Relaxed surfaces of Sn3Ge (P-4m2)

Miller indices refer to the conventional cell with roughly a = 4.6 Å, c = 6.4 Å. A slab's termination, or an adsorbate's site, needn't be the most stable one. Unless it was free, the lattice is the bulk crystal's, which may come from another functional.

A (103) slab (7 Ge and 21 Sn atoms), relaxed in r2SCAN+rVV10 with the first 12 atoms held:
28
Lattice="4.4643 0 0 0 14.8176 0 0 0 28.99" pbc="T T F"
Sn 0 14.79 12.3
Sn 2.232 7.469 12.485
Sn 0 2.712 12.87
Ge 2.232 10.121 12.87
Sn 0 10.755 14.21
Sn 2.232 3.434 14.395
Ge 2.232 6.086 14.78
Sn 0 13.495 14.78
Sn 0 6.72 16.12
Sn 2.232 14.217 16.305
Ge 2.232 2.051 16.69
Sn 0 9.46 16.69
Sn 0 13.633 8.329
Ge 2.232 3.254 8.574
Sn 2.232 0.545 8.669
Sn 0 10.797 8.731
Sn 0 3.633 10.111
Sn 2.232 11.419 10.519
Ge 2.232 14.044 11.059
Sn 0 6.274 11.208
Sn 2.232 10.412 18.076
Sn 0 2.18 18.292
Sn 0 5.157 18.598
Ge 2.232 13.025 18.693
Sn 2.232 6.674 19.434
Sn 0 13.612 20.214
Ge 2.232 9.08 20.554
Sn 0 10.611 20.608

A (103) slab (10 Ge and 30 Sn atoms), relaxed in r2SCAN+rVV10 with the first 8 atoms held:
40
Lattice="4.4643 0 0 0 14.8176 0 0 0 34.7201" pbc="T T F"
Sn 0 6.72 16.12
Sn 2.232 14.217 16.305
Ge 2.232 2.051 16.69
Sn 0 9.46 16.69
Sn 0 2.685 18.03
Sn 2.232 10.182 18.215
Sn 0 5.425 18.6
Ge 2.232 12.833 18.6
Sn 0 13.559 8.307
Ge 2.232 3.123 8.416
Sn 2.232 0.439 8.685
Sn 0 10.759 8.774
Sn 0 3.555 9.903
Sn 2.232 11.475 10.521
Sn 0 6.106 11.15
Ge 2.232 14.102 11.143
Sn 0 0.098 12.368
Sn 2.232 7.296 12.43
Sn 0 2.941 12.773
Ge 2.232 10.005 12.77
Sn 0 10.687 14.142
Sn 2.232 3.446 14.395
Ge 2.232 6.067 14.817
Sn 0 13.474 14.778
Sn 0 13.5 19.91
Sn 2.232 6.092 20.17
Sn 0 1.425 20.537
Ge 2.232 8.742 20.489
Sn 0 9.305 21.877
Sn 2.232 2.255 22.033
Sn 0 12.081 22.313
Ge 2.232 4.889 22.558
Sn 2.232 13.092 23.686
Sn 0 4.937 24.146
Ge 2.232 0.898 24.338
Sn 0 7.906 24.426
Sn 2.232 9.466 25.154
Sn 0 1.505 25.866
Ge 2.232 11.864 26.241
Sn 0 13.375 26.232

A (203) slab (7 Ge and 21 Sn atoms), relaxed in r2SCAN+rVV10 with the first 12 atoms held:
28
Lattice="4.4643 0 0 0 18.4427 0 0 0 25.3313" pbc="T T F"
Sn 0 12.42 10.518
Ge 2.232 0.558 10.976
Sn 2.232 16.361 11.435
Sn 0 4.358 11.744
Sn 0 1.577 12.053
Ge 2.232 8.159 12.511
Sn 2.232 5.518 12.969
Sn 0 11.959 13.278
Sn 0 9.178 13.588
Ge 2.232 15.759 14.046
Sn 2.232 13.119 14.504
Sn 0 1.116 14.813
Ge 2.232 3.477 7.465
Sn 0 17.543 8.098
Sn 2.232 0.893 8.328
Sn 0 4.294 8.821
Ge 2.232 11.491 9.221
Sn 0 7.143 9.258
Sn 2.232 8.822 9.903
Sn 0 15.32 10.07
Sn 0 16.658 15.215
Ge 2.232 4.886 15.597
Sn 0 6.336 16.146
Sn 2.232 2.197 16.31
Sn 0 9.194 16.478
Ge 2.232 12.828 17.178
Sn 0 14.37 17.187
Sn 2.232 10.182 18.013
